Relaxed structures: P63/mmc Cr2AlC(10-10) on I4/m Ti5Se4(110)

4 cells of Cr2AlC(10-10) on 6 of Ti5Se4(110), with [1-210] along [1-15]; the film is strained by +2.4% and −2.1% in the plane and +0.6% along its normal. The learned potential PET-MAD placed the film on the substrate, for up to three pairs of terminations. DFT then relaxed up to 6 Å on each side of the interface, with the rest of the substrate held and the rest of the film rigid, and the same atoms of each slab alone.

The interface (40 Al, 40 C, 80 Cr, 48 Se and 60 Ti atoms), relaxed in r2SCAN+rVV10:
268
Lattice="8.7117 6.8293 0 -12.1964 6.8293 0 0 0 38.4" pbc="T T F"
Se -0.001 1.457 6.584
Se -8.713 8.286 6.584
Se -5.228 8.286 6.584
Se -1.743 8.286 6.584
Se 1.741 8.286 6.584
Se 5.226 8.286 6.584
Ti -10.456 6.421 6.888
Ti -6.971 6.421 6.888
Ti -3.487 6.421 6.888
Ti -0.002 6.421 6.888
Ti 3.483 6.421 6.888
Ti 6.968 6.421 6.888
Se -5.228 4.587 7.331
Se -1.743 4.587 7.331
Se 1.742 4.587 7.331
Se 5.226 4.587 7.331
Se -3.485 11.416 7.331
Se -0.001 11.416 7.331
Ti -1.743 2.245 8.356
Ti 1.742 2.245 8.356
Ti -6.97 9.075 8.356
Ti -3.485 9.075 8.356
Ti 0 9.075 8.356
Ti 3.485 9.075 8.356
Ti 0.001 0.012 8.86
Ti -8.711 6.841 8.86
Ti -5.226 6.841 8.86
Ti -1.741 6.841 8.86
Ti 1.743 6.841 8.86
Ti 5.228 6.841 8.86
Ti -6.97 4.64 9.265
Ti -3.485 4.64 9.265
Ti 0 4.64 9.265
Ti 3.484 4.64 9.265
Ti -5.227 11.469 9.265
Ti -1.743 11.469 9.265
Se -3.486 2.273 10.285
Se -0.001 2.273 10.285
Se -8.713 9.102 10.285
Se -5.228 9.102 10.285
Se -1.744 9.102 10.285
Se 1.741 9.102 10.285
Ti -10.454 7.276 11.019
Ti -6.969 7.276 11.019
Ti -3.485 7.276 11.019
Ti 0 7.276 11.019
Ti 3.485 7.276 11.019
Ti 6.969 7.276 11.019
Se -8.712 5.36 11.074
Se -5.227 5.36 11.074
Se -1.742 5.36 11.074
Se 1.742 5.36 11.074
Se 5.227 5.36 11.074
Se -3.485 12.189 11.074
Se -3.523 8.331 13.341
Se 1.729 1.468 13.428
Ti -8.746 6.397 13.431
Ti -5.249 6.404 13.421
Ti -1.755 6.382 13.425
Se -7.01 8.328 13.382
Se 0.014 8.293 13.354
Se 3.514 8.262 13.411
Ti -3.499 13.218 13.418
Se -1.745 1.435 13.459
Ti 1.763 6.37 13.452
Ti 5.237 6.369 13.476
Se -3.5 4.531 14.08
Se 0.06 4.526 14.125
Se -7.001 4.582 14.08
Se -1.811 11.434 14.123
Se -5.264 11.433 14.249
Se 3.525 4.58 14.257
Ti -1.809 9.065 15.092
Ti 1.818 9.033 15.152
Ti -5.28 9.055 15.173
Ti -3.493 2.172 15.297
Ti 0.03 2.16 15.291
Ti -8.761 9.001 15.297
Ti -3.584 6.806 15.52
Ti 0.067 6.783 15.548
Ti -7.034 6.868 15.598
Ti -10.473 6.835 15.691
Ti 3.519 6.843 15.728
Ti 6.945 6.816 15.748
Ti -1.716 4.458 15.942
Ti -5.28 4.539 15.96
Ti -0.049 11.463 15.96
Ti 1.771 4.555 16.115
Ti -3.487 11.497 16.107
Ti 5.234 4.678 16.242
Se -0.05 9.068 16.879
Se -3.495 9.125 17.034
Se -1.752 2.153 17.229
Se -6.957 9.038 17.178
Se 3.47 9.074 17.207
Se 1.76 2.185 17.282
Ti -1.789 7.193 17.396
Se -3.429 5.134 17.625
Se -0.071 5.256 17.735
Se -7.051 5.371 17.669
Ti -5.081 7.252 17.783
Se -1.694 12.161 17.888
Ti 0.035 0.406 17.954
Se 3.429 5.447 17.971
Se 6.942 5.468 18.04
Ti 1.496 7.319 17.952
Ti -8.613 7.309 18.328
Ti 5.007 7.437 18.733
Al 1.277 10.045 19.381
Al -5.171 4.942 19.506
Al -0.798 8.47 19.454
Al -3.047 6.694 19.628
Cr 3.694 9.191 19.887
Cr -3.225 9.178 20.017
Cr -7.536 5.771 20.073
Cr -0.623 5.911 20.055
Cr -2.862 4.155 20.169
Cr -5.406 7.45 20.204
Cr -1.012 10.93 20.184
Cr 1.524 7.641 20.27
C -3.172 2.285 20.466
C -1 4.102 20.608
C -9.373 5.913 20.616
C 3.392 7.432 20.592
C -7.262 7.628 20.566
C -5.032 9.284 20.603
C -2.862 10.973 20.61
C 1.172 5.796 20.67
Cr -1.509 2.458 21.489
Cr -8.894 7.512 21.53
Cr 5.046 7.555 21.502
Cr -4.527 10.887 21.532
Cr -2.36 12.628 21.538
Cr 0.67 4.178 21.563
Cr 2.852 5.852 21.575
Cr -6.712 9.207 21.552
Al -6.304 4.075 21.695
Al -1.898 7.57 21.75
Al -4.124 5.797 21.784
Al 0.242 9.273 21.768
Al 0.895 1.57 22.111
Al 3.073 3.273 22.148
Al 5.268 4.967 22.142
Al 7.439 6.669 22.119
Cr -3.866 3.236 22.277
Cr -8.698 4.989 22.37
Cr -1.723 4.965 22.361
Cr -6.515 6.688 22.377
Cr 0.462 6.684 22.413
Cr -4.319 8.393 22.369
Cr 2.662 8.377 22.378
Cr -2.149 10.116 22.357
C -2.115 3.223 23.13
C 4.411 8.368 23.144
C 0.044 4.949 23.167
C -8.278 6.715 23.156
C 2.241 6.652 23.177
C -6.095 8.417 23.155
C -3.914 10.12 23.162
C -1.754 11.85 23.153
Cr -2.567 1.541 23.98
Cr -0.382 3.245 23.99
Cr 1.797 4.947 24.003
Al -5.208 4.962 24.047
Cr -10.015 6.711 23.999
Cr 3.991 6.672 23.997
Cr -7.842 8.406 24
Cr -5.657 10.115 23.998
Cr -3.491 11.823 23.996
Al -3.016 6.685 24.057
Al -0.845 8.392 24.067
Al 1.339 10.1 24.055
Al -0.193 0.707 24.719
Al 1.986 2.414 24.729
Al 4.169 4.123 24.725
Al 6.346 5.829 24.727
Cr -2.808 4.114 24.766
Cr -7.588 5.827 24.785
Cr -0.634 5.825 24.784
Cr -5.409 7.535 24.783
Cr 1.549 7.536 24.786
Cr -3.23 9.243 24.779
Cr 3.724 9.246 24.781
Cr -1.057 10.955 24.778
C -3.238 2.414 25.606
C -1.06 4.121 25.606
C -9.339 5.827 25.607
C 1.118 5.828 25.606
C -7.161 7.534 25.607
C 3.296 7.535 25.606
C -4.983 9.241 25.607
C -2.805 10.949 25.607
Cr -1.476 2.406 26.404
Al -6.287 4.119 26.428
Cr 0.702 4.114 26.404
Al -4.109 5.826 26.428
Cr 2.879 5.821 26.404
Cr -8.921 7.547 26.405
Al -1.931 7.533 26.428
Cr 5.057 7.528 26.404
Al 0.247 9.241 26.428
Cr -6.743 9.255 26.405
Cr -4.565 10.962 26.405
Cr -2.387 12.669 26.405
Al 0.905 1.554 27.194
Cr -3.922 3.295 27.2
Al 3.082 3.262 27.194
Cr -8.652 4.949 27.203
Cr -1.744 5.002 27.2
Al 5.26 4.969 27.194
Cr -6.474 6.657 27.203
Cr 0.434 6.709 27.2
Al 7.438 6.676 27.194
Cr -4.296 8.364 27.203
Cr 2.611 8.416 27.2
Cr -2.118 10.071 27.203
C -2.165 3.286 28.029
C 0.013 4.993 28.029
C -8.229 6.662 28.027
C 2.191 6.7 28.029
C -6.052 8.369 28.027
C 4.369 8.408 28.029
C -3.874 10.076 28.027
C -1.696 11.784 28.027
Cr -2.57 1.554 28.835
Cr -0.392 3.262 28.835
Cr 1.786 4.969 28.835
Cr -9.996 6.683 28.843
Cr 3.964 6.676 28.835
Cr -7.818 8.391 28.843
Cr -5.64 10.098 28.843
Cr -3.462 11.805 28.843
Al -5.201 4.974 29.017
Al -3.023 6.682 29.017
Al -0.845 8.389 29.017
Al 1.333 10.096 29.017
Al -0.181 0.699 29.58
Al 1.997 2.406 29.58
Cr -2.777 4.067 29.625
Al 4.175 4.113 29.58
Cr -0.599 5.775 29.625
Al 6.353 5.821 29.58
Cr -7.618 5.882 29.621
Cr 1.579 7.482 29.625
Cr -5.439 7.589 29.621
Cr 3.757 9.189 29.625
Cr -3.262 9.296 29.621
Cr -1.084 11.004 29.621
C -3.283 2.452 30.57
C -1.105 4.159 30.57
C -9.288 5.78 30.579
C 1.073 5.867 30.57
C -7.11 7.488 30.579
C 3.251 7.574 30.57
C -4.932 9.195 30.579
C -2.754 10.902 30.579
Cr -1.444 2.338 31.017
Cr 0.733 4.045 31.017
Cr 2.911 5.752 31.017
Cr 5.089 7.46 31.017
Cr -8.946 7.601 31.023
Cr -6.768 9.308 31.023
Cr -4.59 11.015 31.023
Cr -2.412 12.723 31.023
Al 0.9 1.559 31.92
Al 3.078 3.266 31.92
Al 5.256 4.973 31.92
Al 7.434 6.681 31.92

The strained slab of P63/mmc Cr2AlC(10-10) alone (40 Al, 40 C and 80 Cr atoms), relaxed in r2SCAN+rVV10:
160
Lattice="8.7117 6.8293 0 -12.1964 6.8293 0 0 0 25.92" pbc="T T F"
Al -5.228 4.972 6.542
Al -3.051 6.679 6.542
Al -0.873 8.386 6.542
Al 1.305 10.094 6.542
Cr -2.909 4.215 7.517
Cr -7.548 5.729 7.517
Cr -0.731 5.922 7.517
Cr -5.37 7.436 7.517
Cr 1.447 7.629 7.517
Cr -3.192 9.143 7.517
Cr 3.625 9.337 7.517
Cr -1.015 10.851 7.517
C -3.247 2.395 7.958
C -1.069 4.102 7.958
C -9.387 5.841 7.959
C 1.109 5.81 7.958
C -7.209 7.548 7.959
C 3.287 7.517 7.959
C -5.031 9.256 7.959
C -2.853 10.963 7.959
Cr -1.564 2.482 8.894
Cr 0.614 4.189 8.894
Cr 2.792 5.896 8.894
Cr -8.892 7.462 8.895
Cr 4.97 7.603 8.894
Cr -6.714 9.169 8.895
Cr -4.536 10.876 8.895
Cr -2.358 12.584 8.895
Al -6.317 4.118 9.005
Al -4.14 5.826 9.005
Al -1.962 7.533 9.005
Al 0.216 9.24 9.005
Al 0.87 1.557 9.48
Al 3.048 3.264 9.48
Al 5.226 4.971 9.48
Al 7.404 6.679 9.48
Cr -3.933 3.271 9.742
Cr -8.701 4.965 9.743
Cr -1.755 4.979 9.742
Cr -6.523 6.673 9.743
Cr 0.423 6.686 9.742
Cr -4.345 8.38 9.743
Cr 2.601 8.393 9.742
Cr -2.167 10.087 9.743
C -2.157 3.239 10.524
C 0.021 4.946 10.524
C -8.299 6.704 10.525
C 2.199 6.654 10.524
C -6.121 8.412 10.525
C 4.377 8.361 10.524
C -3.944 10.119 10.525
C -1.766 11.826 10.525
Cr -2.587 1.536 11.356
Cr -0.41 3.244 11.356
Al -5.229 4.972 11.377
Cr 1.768 4.951 11.356
Cr -10.046 6.7 11.357
Al -3.051 6.679 11.377
Cr 3.946 6.658 11.356
Cr -7.868 8.407 11.357
Al -0.873 8.387 11.377
Cr -5.691 10.114 11.357
Al 1.305 10.094 11.377
Cr -3.513 11.822 11.357
Al -0.219 0.704 12.083
Al 1.959 2.412 12.083
Cr -2.844 4.122 12.143
Al 4.137 4.119 12.083
Cr -7.612 5.821 12.145
Cr -0.666 5.83 12.143
Al 6.315 5.826 12.083
Cr -5.434 7.528 12.145
Cr 1.512 7.537 12.143
Cr -3.256 9.236 12.145
Cr 3.689 9.244 12.143
Cr -1.079 10.943 12.145
C -3.267 2.412 12.964
C -1.09 4.119 12.964
C -9.368 5.824 12.964
C 1.088 5.826 12.964
C -7.19 7.532 12.964
C 3.266 7.533 12.964
C -5.012 9.239 12.964
C -2.834 10.947 12.964
Cr -1.506 2.404 13.761
Al -6.316 4.117 13.785
Cr 0.672 4.112 13.761
Al -4.138 5.824 13.785
Cr 2.85 5.819 13.761
Cr -8.951 7.545 13.762
Al -1.96 7.531 13.785
Cr 5.028 7.526 13.761
Al 0.218 9.239 13.785
Cr -6.773 9.252 13.762
Cr -4.595 10.96 13.762
Cr -2.417 12.667 13.762
Al 0.875 1.552 14.551
Cr -3.952 3.292 14.557
Al 3.053 3.26 14.551
Cr -8.681 4.947 14.561
Cr -1.774 5 14.557
Al 5.231 4.967 14.551
Cr -6.503 6.655 14.561
Cr 0.404 6.707 14.557
Al 7.409 6.674 14.551
Cr -4.325 8.362 14.561
Cr 2.582 8.414 14.557
Cr -2.147 10.069 14.561
C -2.194 3.284 15.386
C -0.016 4.991 15.386
C -8.259 6.66 15.384
C 2.162 6.698 15.386
C -6.081 8.367 15.384
C 4.34 8.406 15.386
C -3.903 10.074 15.384
C -1.725 11.782 15.384
Cr -2.6 1.552 16.192
Cr -0.422 3.26 16.192
Cr 1.756 4.967 16.192
Cr -10.026 6.681 16.2
Cr 3.934 6.674 16.192
Cr -7.848 8.389 16.2
Cr -5.67 10.096 16.2
Cr -3.492 11.803 16.2
Al -5.23 4.972 16.374
Al -3.052 6.68 16.374
Al -0.875 8.387 16.374
Al 1.304 10.094 16.374
Al -0.21 0.697 16.937
Al 1.968 2.404 16.937
Al 4.146 4.111 16.937
Al 6.324 5.818 16.937
Cr -2.807 4.065 16.982
Cr -0.629 5.772 16.982
Cr -7.647 5.88 16.978
Cr 1.549 7.48 16.982
Cr -5.469 7.587 16.978
Cr 3.727 9.187 16.982
Cr -3.291 9.294 16.978
Cr -1.113 11.002 16.978
C -3.312 2.45 17.927
C -1.134 4.157 17.927
C -9.317 5.778 17.936
C 1.044 5.864 17.927
C -7.139 7.486 17.936
C 3.222 7.572 17.927
C -4.961 9.193 17.936
C -2.783 10.9 17.936
Cr -1.474 2.336 18.374
Cr 0.704 4.043 18.374
Cr 2.882 5.75 18.374
Cr 5.06 7.457 18.374
Cr -8.975 7.598 18.38
Cr -6.797 9.306 18.38
Cr -4.619 11.013 18.38
Cr -2.441 12.72 18.38
Al 0.871 1.557 19.277
Al 3.049 3.264 19.277
Al 5.227 4.971 19.277
Al 7.405 6.679 19.277
